Relaxed structures: amorphous SiO2/HfO2 with an oxide layer of 75% Ge and 25% Ag

Each slab has the added oxide between SiO2 below and HfO2 above. Learned potentials melted, quenched and relaxed it. DFT then relaxed only its middle, for up to 12 steps.

A slab (Ag2Ge6Hf24O109Si24), relaxed in r2SCAN:
165
Lattice="10.5 0 0 0 10.5 0 0 0 29" pbc="T T F"
O 7.592 0.254 5.262
O 5.003 0.852 5.253
O 8.409 8.034 5.267
O 2.281 0.068 5.539
O 10.147 10.115 5.488
O 7.334 5.437 5.639
O 4.732 4.597 5.702
O 6.743 2.852 5.808
Si 8.635 9.6 5.79
Si 6.46 1.243 5.922
O 3.147 2.494 6.005
O 2.041 4.934 5.976
Si 3.574 0.929 6.051
O 9.927 5.965 6.072
Si 8.407 6.592 6.098
Si 6.264 4.363 6.257
Si 3.355 4.049 6.391
Si 0.918 10.482 6.437
Si 0.693 5.272 6.843
O 0.814 1.424 7.159
O 8.428 9.501 7.399
O 3.861 0.274 7.526
O 6.341 0.931 7.515
O 0.218 3.897 7.508
O 7.872 6.981 7.59
O 0.94 9.397 7.641
O 5.873 8.886 7.706
O 6.105 4.55 7.889
O 3.555 4.084 8.016
O 1.153 6.205 8.071
Si 7.405 8.448 8.094
Si 0.314 2.493 8.249
Si 5.293 10.36 8.167
O 9.287 2.164 8.642
Si 4.897 4.13 8.93
Si 0.798 9.226 9.284
O 1.19 2.534 9.62
Si 0.552 6.15 9.553
O 9.973 10.154 9.576
O 5.508 2.837 9.679
O 7.219 8.565 9.736
O 5.361 0.002 9.752
O 9.587 5.487 9.768
O 0.306 7.749 9.796
Si 9.19 1.066 9.891
O 4.385 5.208 10.085
O 7.613 1.131 10.201
O 2.156 9.389 10.222
O 1.662 5.259 10.304
Si 6.003 9.303 10.641
Si 6.761 2.469 10.671
O 7.788 3.739 10.709
O 4.66 8.473 10.91
Si 3.084 5.529 11.043
Si 9.035 4.688 11.103
O 9.995 1.478 11.225
Si 0.661 2.587 11.195
Ag 8.896 8.117 11.218
Si 3.101 8.613 11.377
O 2.788 7.049 11.484
O 10.347 3.911 11.618
O 6.711 9.647 12.039
O 6.145 2.08 12.086
O 1.89 2.38 12.201
O 8.639 5.813 12.189
O 3.188 4.641 12.372
O 2.934 9.257 12.847
Si 2.708 3.352 13.242
O 9.378 7.959 13.338
O 6.091 4.5 13.502
Ge 5.739 2.808 13.621
O 10.106 0.295 13.697
O 5.622 7.635 13.676
Ge 6.166 9.253 13.677
O 4.009 2.61 13.81
Ge 9.293 6.106 13.848
O 4.877 10.355 14.168
O 9.549 4.321 14.315
O 0.562 6.214 14.309
Ge 9.293 9.355 14.325
Si 3.331 9.733 14.388
O 1.748 3.776 14.467
O 7.582 9.78 14.62
Hf 6.161 6.019 14.692
O 2.299 0.453 14.75
O 6.647 2.018 14.835
Si 0.493 4.671 14.975
O 8.017 6.443 15.004
Ge 0.618 0.455 15.162
O 3.32 8.686 15.605
O 10.368 9.375 15.759
Hf 6.434 0.614 16.214
O 0.076 1.676 16.222
Ag 1.335 7.479 16.175
O 5.171 5.555 16.261
O 5.784 9.261 16.421
O 0.407 4.896 16.568
O 5.012 1.579 17.13
O 7.866 0.57 17.647
Hf 4.346 8.705 17.602
O 3.089 6.968 17.836
Hf 9.657 1.717 17.989
O 8.387 3.44 17.957
O 3.309 3.795 17.982
O 8.576 6.562 17.974
O 3.11 10.391 18.037
Hf 4.47 5.416 18.083
Hf 9.762 4.992 18.216
O 5.582 7.333 18.53
Ge 4.448 1.118 18.723
O 0.345 3.132 18.754
O 0.176 0.491 19.038
O 5.395 10.045 18.982
O 6.077 4.944 19.199
O 0.828 8.462 19.184
O 0.839 5.433 19.41
Hf 7.319 6.821 19.416
Hf 2.104 3.661 19.485
Hf 7.254 0.009 19.58
O 5.876 1.87 19.636
Hf 7.226 3.394 19.621
Hf 2.046 7.025 19.606
Hf 1.801 10.129 19.574
O 3.14 1.689 19.901
O 8.466 1.663 20.032
O 8.034 8.703 19.953
O 8.519 5.088 20.088
O 3.35 5.294 20.065
O 3.279 8.641 20.094
O 2.059 3.435 21.688
O 7.307 3.438 21.699
O 2.056 6.939 21.692
O 7.303 6.941 21.705
O 2.054 10.43 21.688
O 7.302 10.434 21.701
O 4.588 3.434 21.889
O 9.835 3.436 21.893
O 4.586 6.934 21.886
O 9.832 6.936 21.893
O 4.583 10.432 21.895
O 9.83 10.431 21.897
Hf 3.474 1.683 22.172
Hf 8.722 1.684 22.183
Hf 3.472 5.184 22.171
Hf 8.72 5.184 22.186
Hf 3.469 8.682 22.174
Hf 8.716 8.684 22.188
Hf 0.812 3.432 23.277
Hf 6.057 3.433 23.283
Hf 0.807 6.933 23.279
Hf 6.051 6.933 23.286
Hf 0.81 10.43 23.278
Hf 6.056 10.432 23.286
O 2.105 1.68 23.642
O 2.105 5.179 23.645
O 4.91 1.684 23.705
O 7.352 1.685 23.654
O 10.165 1.684 23.706
O 4.909 5.186 23.703
O 7.352 5.181 23.66
O 10.164 5.186 23.707
O 2.105 8.685 23.652
O 4.908 8.68 23.705
O 7.352 8.688 23.666
O 10.163 8.681 23.71

A slab (Ag2Ge6Hf24O109Si24), relaxed in r2SCAN:
165
Lattice="10.5 0 0 0 10.5 0 0 0 29" pbc="T T F"
O 1.678 7.81 5.143
O 2.26 10.498 5.376
O 1.025 2.388 5.586
O 1.518 5.007 5.641
O 9.948 6.637 5.608
O 4.038 8.484 5.795
O 7.526 5.428 5.914
Si 1.042 6.544 5.925
Si 2.509 8.99 5.901
O 3.497 2.172 6.241
Si 2.102 1.363 6.251
O 5.747 3.474 6.316
O 9.637 4.157 6.334
O 5.216 6.1 6.276
O 5.687 0.768 6.401
Si 0.705 3.779 6.361
Si 9.001 5.64 6.463
Si 6.244 4.941 6.762
Si 4.938 7.596 6.804
Si 4.978 2.168 6.855
O 6.199 8.6 7.076
O 1.365 6.654 7.524
O 2.074 9.091 7.454
Si 6.011 10.142 7.542
O 1.629 1.094 7.8
O 0.963 3.523 7.963
O 8.922 6.267 7.954
O 7.383 0.137 8.21
O 4.189 7.248 8.172
O 9.574 1.588 8.259
O 6.573 4.87 8.369
Si 1.471 7.997 8.449
O 4.911 2.234 8.498
Si 0.591 2.062 8.603
O 4.709 10.22 8.568
O 10.448 8.305 8.876
Si 8.236 1.189 9.078
Si 9.335 7.181 9.238
O 7.429 2.539 9.345
Si 4.603 1.029 9.57
Si 3.64 6.771 9.59
Si 6.939 4.019 9.716
O 3.311 5.155 9.789
O 2.34 7.715 9.788
O 8.126 8.112 9.836
O 0.759 1.998 10.18
O 8.66 0.327 10.378
O 3.247 1.311 10.39
O 9.979 6.261 10.412
O 8.111 4.605 10.633
O 5.737 0.848 10.715
O 5.618 4.037 10.654
O 4.763 6.714 10.794
Si 8.4 9.315 10.908
Si 4.443 5.074 10.99
Si 1.853 1.4 11.198
Si 9.248 5.33 11.524
O 9.732 8.894 11.717
O 1.47 10.396 11.656
O 7.119 9.418 11.896
Si 5.987 0.085 12.128
O 10.313 4.253 12.149
O 1.778 2.433 12.446
O 3.918 4.749 12.477
Si 0.352 9.674 12.571
O 4.651 9.833 12.615
O 8.568 6.164 12.714
O 6.535 1.213 13.177
Si 0.783 3.489 13.182
O 10.069 0.296 13.43
O 5.683 6.467 13.482
O 1.074 8.576 13.548
Si 4.292 5.62 13.801
Hf 4.598 8.443 14.014
O 3.327 6.86 14.096
Hf 7.545 7.045 14.169
O 1.582 4.393 14.265
O 10.408 2.685 14.387
O 6.445 8.658 14.646
Ge 6.908 1.619 14.815
Ge 10.049 1.018 15.047
O 9.143 8.038 14.971
O 7.115 3.334 15.06
O 4.588 4.64 15.078
Ge 0.326 8.374 15.117
O 8.342 0.821 15.446
O 3.664 9.368 15.46
O 2.522 1.892 15.593
O 7.181 5.883 15.746
O 0.598 10.077 15.741
O 5.628 1.194 15.902
Ge 6.111 4.489 15.936
Hf 1.364 3.354 15.967
Hf 2.597 0.075 16.405
O 0.953 7.374 16.36
Ag 7.81 9.195 16.602
O 0.052 1.816 16.679
O 1.799 4.62 17.487
Ge 5.571 0.986 17.641
O 5.788 4.456 17.638
O 3.815 1.087 17.747
Ag 7.574 6.597 17.769
O 9.561 5.169 17.948
O 6.012 9.833 17.936
Hf 0.614 6.408 18.036
O 2.248 9.751 18.267
O 9.434 9.792 18.261
Hf 10.305 1.051 18.601
O 6.309 2.042 18.762
O 1.403 2.443 18.938
O 2.349 6.539 19.015
O 9.005 2.288 19.201
Hf 2.514 4.339 19.452
O 0.134 7.817 19.506
Hf 2.801 1.084 19.565
Hf 5.754 3.794 19.569
Hf 9.349 4.119 19.631
O 7.754 7.714 19.574
O 4.474 7.819 19.597
O 3.881 2.759 19.713
Hf 2.631 8.363 19.717
Hf 6.072 8.919 19.702
Ge 9.144 8.848 19.774
O 7.557 4.776 20.099
O 0.675 4.946 20.135
O 4.285 5.106 20.146
O 0.873 0.186 20.174
O 7.82 10.12 20.239
O 4.218 10.295 20.203
O 2.473 3.804 21.787
O 5.975 3.804 21.788
O 9.475 3.806 21.79
O 2.475 9.054 21.775
O 5.972 9.057 21.776
O 9.475 9.059 21.774
O 2.474 1.08 21.97
O 5.974 1.081 21.974
O 9.474 1.085 21.972
O 2.475 6.328 21.981
O 5.975 6.329 21.98
O 9.475 6.331 21.97
Hf 0.724 5.214 22.27
Hf 4.224 5.214 22.272
Hf 7.725 5.213 22.272
Hf 0.723 10.466 22.258
Hf 4.223 10.464 22.256
Hf 7.724 10.467 22.257
Hf 2.474 2.546 23.366
Hf 5.974 2.546 23.368
Hf 9.475 2.547 23.37
Hf 2.475 7.803 23.363
Hf 5.976 7.803 23.362
Hf 9.475 7.801 23.357
O 0.725 3.84 23.742
O 4.223 3.84 23.741
O 7.723 3.839 23.744
O 0.723 9.092 23.728
O 4.222 9.093 23.729
O 7.721 9.092 23.726
O 0.724 1.397 23.788
O 4.223 1.398 23.786
O 7.724 1.397 23.79
O 0.72 6.652 23.792
O 4.225 6.653 23.795
O 7.728 6.654 23.792

A slab (Ag2Ge6Hf24O109Si24), relaxed in r2SCAN:
165
Lattice="10.5 0 0 0 10.5 0 0 0 29" pbc="T T F"
O 0.426 2.668 5.088
O 3.056 2.138 5.21
O 5.72 2.302 5.153
O 8.345 2.953 5.241
O 6.562 4.777 5.719
Si 6.883 3.196 5.848
Si 9.728 3.36 5.949
Si 4.426 1.811 6.001
Si 1.737 2.535 6.044
O 4.343 6.039 6.043
O 10.031 4.957 6.074
O 3.531 8.483 6.122
O 1.696 6.511 6.222
O 4.562 0.267 6.378
Si 3.181 6.99 6.623
O 1.871 3.975 6.813
Si 5.746 5.693 6.768
Si 0.891 5.282 6.914
O 1.403 1.349 7.12
Si 4.098 9.515 7.244
O 6.633 6.939 7.256
O 4.299 2.592 7.425
O 6.863 2.815 7.443
O 9.836 2.84 7.503
O 9.449 0.381 7.978
Si 0.095 1.511 8.076
O 5.412 4.876 8.129
O 5.341 8.984 8.134
Si 5.512 3.273 8.243
O 3.284 7.019 8.258
O 7.892 8.933 8.305
O 2.936 9.624 8.396
O 0.522 5.616 8.452
Si 6.588 8.017 8.46
Si 8.712 10.018 9.135
Si 2.6 8.24 9.183
O 1.049 7.888 9.365
O 0.564 1.65 9.613
O 5.617 2.897 9.841
Si 0.47 6.427 9.84
O 7.683 0.482 9.939
O 6.435 7.471 9.936
O 2.769 3.292 9.954
O 9.662 9.41 10.312
Si 1.79 2.102 10.55
O 9.631 6.398 10.643
O 1.698 5.735 10.738
O 3.088 8.622 10.687
O 6.685 5.039 10.859
O 2.629 0.822 11.037
Si 6.404 3.489 11.136
Si 2.292 4.323 11.158
Si 6.318 6.557 11.218
O 7.838 2.713 11.283
Si 7.825 1.088 11.426
O 1.218 3.159 11.719
Si 2.644 9.821 11.68
Ag 9.477 4.578 11.826
O 4.825 6.737 11.811
Si 9.978 9.719 11.877
O 9.236 0.672 12.113
O 6.449 0.65 12.184
O 1.079 9.63 12.185
O 3.425 4.59 12.266
O 7.363 7.007 12.341
O 5.786 3.329 12.643
O 3.85 9.793 12.778
O 9.174 8.777 12.939
Si 4.002 5.951 12.954
Ge 5.43 10.292 13.304
Si 7.806 8.084 13.421
O 2.777 6.707 13.652
O 6.538 9.025 13.845
O 5.058 5.566 14.145
Ge 6.085 4.166 14.157
O 7.761 4.651 14.345
O 10.153 5.747 14.296
O 4.929 0.643 14.727
O 8.082 7.279 14.82
Hf 1.545 5.78 14.899
Si 8.729 5.772 15.049
O 10.439 1.41 15.165
O 1.873 3.913 15.179
O 7.546 1.323 15.267
O 5.563 3.273 15.556
Ge 5.9 1.575 15.825
Ge 9.032 1.381 16.178
Hf 1.03 2.6 16.38
Ag 7.275 8.742 16.413
O 8.93 5.598 16.623
O 1.868 6.401 16.678
O 2.088 1.158 17.144
O 9.55 2.736 17.174
O 8.955 10.427 17.212
O 5.548 1.212 17.457
O 1.177 3.773 18.165
O 7.136 6.768 18.397
O 4.009 6.886 18.419
O 7.11 4.21 18.549
O 3.911 4.308 18.525
Hf 2.208 5.658 18.455
O 6.75 9.422 18.456
Hf 8.784 5.516 18.582
O 0.338 9.237 18.605
O 3.878 9.863 18.698
Hf 1.903 0.124 18.789
O 0.218 6.157 18.829
Ge 5.522 0.146 18.911
Hf 5.512 5.614 18.934
Ge 9.244 0.078 18.953
O 0.092 1.146 19.375
O 7.972 1.243 19.413
O 2.346 1.748 19.941
O 5.4 1.697 19.903
Hf 0.551 3.042 19.917
Hf 7.227 2.891 20.025
Hf 0.276 7.845 20.046
Hf 7.206 8.137 20.011
Hf 3.812 8.201 20.029
Hf 3.823 3.041 20.073
O 2.15 6.989 20.084
O 9.152 3.952 20.227
O 8.876 6.933 20.193
O 5.543 6.978 20.432
O 8.974 9.471 20.364
O 2.102 4.271 20.539
O 5.556 4.247 20.561
O 2.093 9.44 20.551
O 5.562 9.568 20.55
O 0.321 3.083 22.166
O 3.823 3.083 22.163
O 7.331 3.081 22.167
O 0.32 8.334 22.156
O 3.822 8.335 22.156
O 7.326 8.33 22.158
O 7.324 0.358 22.348
O 0.32 0.361 22.35
O 3.825 0.361 22.352
O 0.319 5.608 22.358
O 3.82 5.607 22.36
O 7.323 5.607 22.359
Hf 2.068 4.494 22.649
Hf 2.07 9.747 22.636
Hf 5.573 9.744 22.64
Hf 9.072 9.741 22.636
Hf 5.571 4.495 22.65
Hf 9.071 4.49 22.653
Hf 0.321 1.826 23.746
Hf 3.824 1.83 23.745
Hf 7.324 1.823 23.745
Hf 0.319 7.082 23.742
Hf 3.819 7.083 23.743
Hf 7.322 7.08 23.745
O 2.073 3.121 24.12
O 5.571 3.121 24.12
O 9.072 3.118 24.128
O 2.068 8.374 24.108
O 5.567 8.375 24.114
O 9.071 8.373 24.114
O 2.071 0.679 24.165
O 5.576 0.679 24.168
O 9.07 0.674 24.166
O 2.068 5.933 24.173
O 5.571 5.935 24.172
O 9.069 5.931 24.175

A slab (Ag2Ge6Hf24O109Si24), relaxed in r2SCAN:
165
Lattice="10.5 0 0 0 10.5 0 0 0 29" pbc="T T F"
O 8.34 2.939 5.115
O 9.342 5.638 5.354
O 2.795 9.296 5.545
O 4.373 0.968 5.703
O 0.444 3.66 5.713
O 0.24 7.899 5.679
Si 9.357 4.074 5.801
O 2.63 5.498 5.819
O 7.881 7.636 6.075
O 5.598 9.187 6.125
O 5.832 3.13 6.243
Si 9.432 7.019 6.222
O 2.979 3.093 6.32
Si 4.148 9.952 6.25
Si 1.805 4.212 6.445
O 5.072 6.774 6.413
Si 1.552 8.604 6.418
Si 7.42 2.819 6.523
Si 4.413 2.364 6.551
Si 6.339 7.835 6.689
Si 3.541 6.37 6.868
O 8.438 3.956 7.199
O 2.469 7.542 7.283
O 0.802 9.751 7.282
O 7.462 1.465 7.457
O 9.897 6.681 7.762
O 3.784 10.035 7.843
O 1.189 4.68 7.902
O 4.423 2.023 8.14
O 3.766 5.393 8.143
O 6.7 7.83 8.267
Si 0.62 0.262 8.521
O 9.77 1.144 8.507
O 1.883 1.278 8.521
Si 3.447 0.871 8.704
Si 0.252 5.694 8.763
Si 8.202 1.289 8.911
O 5.881 5.628 9.537
O 7.816 2.638 9.716
O 9.704 4.848 9.669
Si 4.292 5.359 9.654
Si 6.596 7.092 9.7
O 0.695 9.814 9.828
O 7.877 0.065 9.939
O 1.103 6.53 9.867
O 3.764 0.726 10.263
O 8.001 6.726 10.384
O 3.6 4.106 10.495
O 5.798 8.136 10.62
Si 8.894 5.489 10.921
O 3.842 6.404 10.87
Si 7.521 2.869 11.288
Si 0.7 9.688 11.442
Si 0.905 6.666 11.49
Si 8.201 0.038 11.569
O 5.938 2.925 11.567
O 8.144 4.301 11.716
Si 3.427 0.483 11.821
Si 3.316 5.135 11.778
O 9.932 6.186 11.938
O 1.143 8.194 11.901
O 9.666 9.95 11.886
O 1.853 0.166 12.014
O 8.157 1.596 12.078
Si 5.666 8.816 12.07
O 4.36 9.736 12.222
O 1.866 5.6 12.284
O 7.043 9.671 12.281
O 3.769 1.746 12.783
Ge 4.996 2.943 13.027
O 4.116 4.521 13.062
O 5.464 7.664 13.211
O 0.08 1.088 14.126
O 5.983 2.946 14.426
Ag 9.604 2.913 14.524
Ge 5.778 8.04 14.891
O 5.802 9.794 14.922
Ag 4.055 5.541 15.17
O 7.317 7.336 15.187
Ge 0.832 0.804 15.618
O 2.346 1.818 15.69
O 8.438 4.311 15.725
O 7.824 1.015 16.057
Hf 7.043 2.934 16.134
O 4.671 7.549 16.16
O 0.948 9.62 16.22
Ge 6.384 0.11 16.321
Hf 7.834 6.082 16.597
O 1.131 4.033 16.681
O 9.739 7.014 16.689
O 5.328 1.471 16.779
Si 2.392 3.003 16.79
O 3.694 4.004 16.844
O 10.466 1.466 17.002
O 6.165 4.63 16.962
Hf 0.148 5.411 17.721
Hf 0.031 8.697 17.661
O 6.088 9.692 17.821
O 6.753 6.96 18.061
O 2.59 2.181 18.219
O 7.764 2.56 18.233
Ge 4.868 4.515 18.22
Hf 4.912 7.936 18.277
O 8.845 9.718 18.287
O 8.79 5.411 18.383
O 1.166 7.02 18.429
Hf 9.308 1.252 18.531
Hf 4.472 0.944 18.571
O 3.938 6.079 18.555
O 3.537 9.575 18.561
O 4.965 2.885 18.987
O 0.813 9.644 19.288
O 0.96 4.651 19.426
O 0.1 2.07 19.724
O 5.997 4.825 19.666
O 5.887 0.79 19.923
Hf 2.334 6.084 19.93
Hf 7.533 6.123 19.882
Hf 7.296 9.582 19.878
Hf 1.815 2.784 19.998
Hf 6.83 2.838 20.008
O 5.804 8.202 20.014
Ge 2.36 9.639 20.023
O 2.994 0.833 20.38
O 8.328 0.883 20.387
O 8.452 7.913 20.41
O 2.972 7.985 20.44
O 8.273 4.3 20.536
O 3.193 4.359 20.488
O 1.976 2.649 22.076
O 7.228 2.648 22.066
O 1.977 6.147 22.077
O 7.228 6.148 22.066
O 7.227 9.649 22.067
O 1.976 9.65 22.077
O 4.502 2.644 22.271
O 9.755 2.645 22.267
O 4.502 6.143 22.27
O 9.755 6.146 22.265
O 4.502 9.644 22.271
O 9.754 9.644 22.268
Hf 3.389 0.895 22.563
Hf 8.641 0.894 22.551
Hf 3.389 4.394 22.563
Hf 8.641 4.395 22.551
Hf 3.39 7.894 22.562
Hf 8.642 7.894 22.551
Hf 0.724 2.644 23.659
Hf 5.978 2.643 23.653
Hf 0.723 6.144 23.659
Hf 5.978 6.143 23.652
Hf 0.724 9.643 23.659
Hf 5.978 9.643 23.653
O 2.018 0.897 24.036
O 7.271 0.897 24.023
O 2.018 4.394 24.035
O 7.271 4.396 24.022
O 2.019 7.896 24.033
O 7.27 7.896 24.021
O 4.831 0.893 24.084
O 10.077 0.894 24.079
O 4.831 4.394 24.084
O 10.077 4.395 24.081
O 4.83 7.893 24.084
O 10.076 7.893 24.081

A slab (Ag2Ge6Hf24O109Si24), relaxed in r2SCAN:
165
Lattice="10.5 0 0 0 10.5 0 0 0 29" pbc="T T F"
O 6.88 1.986 5.307
O 9.453 3.037 5.297
O 0.9 5.006 5.4
O 8.8 5.603 5.521
O 7.811 8.13 5.542
O 8.746 0.333 5.68
O 3.539 5.602 5.698
O 6.226 5.941 5.8
Si 8.409 1.913 5.883
Si 9.922 4.499 5.917
O 1.839 7.519 5.911
O 4.389 0.881 5.959
O 4.967 3.49 6.006
Si 7.684 6.596 6.144
Si 5.539 1.998 6.23
Si 2.026 5.938 6.164
O 10.185 8.838 6.229
O 2.057 10.131 6.211
Si 4.941 5.082 6.317
Si 8.664 9.329 6.29
Si 1.22 8.806 6.654
Si 3.386 0.126 7.001
O 8.416 2.32 7.454
O 10.035 4.465 7.546
O 3.985 9.291 7.687
O 5.978 1.661 7.776
O 1.813 5.718 7.765
O 7.998 6.759 7.758
O 8.048 9.364 7.81
O 4.933 5.23 7.92
O 3.024 1.074 8.244
O 1.68 3.224 8.343
O 1.264 8.725 8.275
Si 0.859 4.606 8.46
O 5.887 7.891 8.469
Si 7.259 2.281 8.569
Si 7.469 8.053 8.61
Si 4.512 8.521 8.988
Si 2.801 2.375 9.143
O 6.732 3.694 9.175
Si 5.242 4.38 9.245
O 4.159 3.183 9.364
O 10.052 10.195 9.534
O 3.665 7.34 9.642
O 7.901 1.386 9.749
Si 0.663 9.02 9.714
O 0.388 5.012 9.927
O 7.778 8.28 10.217
O 4.8 9.603 10.202
Si 9.204 0.746 10.434
O 0.109 7.652 10.398
O 5.074 5.385 10.463
O 2.283 2.001 10.64
O 1.784 9.635 10.724
O 10.196 1.867 11.035
Si 0.696 6.227 10.953
Si 3.891 6.369 11.098
O 2.245 6.286 11.22
Si 1.13 2.06 11.747
Si 7.814 9.019 11.675
Si 4.853 9.115 11.745
O 8.662 10.398 11.69
O 4.638 7.552 11.969
O 10.42 5.808 12.321
O 6.357 9.408 12.286
Si 2.047 9.832 12.288
O 3.851 5.287 12.548
O 1.109 3.408 12.598
O 3.637 9.846 12.596
O 1.454 0.799 12.826
O 8.666 8.149 12.762
O 1.165 8.747 13.145
O 6.653 4.428 13.344
Si 0.165 4.53 13.298
O 9.275 3.791 13.677
Ge 5.028 5.008 13.707
Ge 10.009 8.585 13.771
Ge 7.799 3.939 14.559
O 0.891 4.99 14.644
O 4.502 3.64 14.707
O 5.272 6.446 14.766
O 10.003 9.977 14.914
O 9.877 7.337 14.971
Hf 1.374 0.356 15.422
O 7.64 2.491 15.49
O 2.264 2.15 15.705
O 7.28 8.338 15.697
O 7.802 5.332 15.755
Ge 6.64 6.725 15.767
O 2.639 9.457 15.773
Ge 3.299 3.571 15.919
Ag 4.968 9.579 15.933
Hf 0.726 6.324 16.078
O 2.768 5.202 16.409
Hf 8.953 8.93 16.729
O 0.351 8.327 17.054
O 8.686 0.236 17.433
O 1.135 0.404 17.356
O 5.919 0.58 17.401
Hf 7.453 1.881 17.367
O 10.013 5.582 17.387
O 3.968 3.033 17.473
O 6.367 6.517 17.501
O 6.508 3.715 17.709
O 1.776 6.799 17.886
Hf 2.223 8.927 17.862
O 1.552 3.705 18.015
Hf 7.942 5.146 18.122
O 8.914 3.176 18.2
O 4.006 7.993 18.152
Hf 2.443 1.779 18.303
Ge 2.491 5.231 18.283
O 8.686 7.748 18.347
O 3.371 10.449 18.51
O 4.007 5.308 19.131
Hf 10.418 7.069 19.15
Hf 5.19 3.554 19.221
Hf 5.358 7.129 19.19
Ag 9.721 0.132 19.348
Hf 5.223 0.241 19.254
Hf 10.456 3.736 19.317
O 6.534 1.861 19.627
O 1.162 8.702 19.642
O 1.04 1.972 19.738
O 3.943 1.993 19.684
O 6.504 5.327 19.725
O 9.196 5.379 19.7
O 6.165 8.929 19.696
O 1.268 5.386 19.752
O 5.248 0.133 21.383
O 10.497 0.13 21.379
O 5.247 3.63 21.384
O 10.496 3.626 21.375
O 5.247 7.13 21.382
O 10.495 7.129 21.375
O 2.528 0.129 21.574
O 7.777 0.135 21.578
O 2.527 3.632 21.571
O 7.776 3.633 21.577
O 2.526 7.13 21.575
O 7.776 7.134 21.582
Hf 1.412 1.88 21.856
Hf 6.662 1.883 21.866
Hf 1.414 5.379 21.857
Hf 6.664 5.383 21.867
Hf 1.414 8.88 21.859
Hf 6.665 8.884 21.865
Hf 4 0.13 22.966
Hf 9.251 0.132 22.966
Hf 3.998 3.63 22.966
Hf 9.252 3.63 22.964
Hf 4 7.129 22.967
Hf 9.254 7.13 22.967
O 0.05 1.881 23.335
O 5.298 1.88 23.343
O 0.05 5.378 23.332
O 5.298 5.381 23.342
O 0.05 8.875 23.335
O 5.298 8.88 23.339
O 2.855 1.882 23.382
O 8.107 1.883 23.391
O 2.855 5.38 23.388
O 8.108 5.381 23.393
O 2.856 8.881 23.389
O 8.108 8.886 23.393
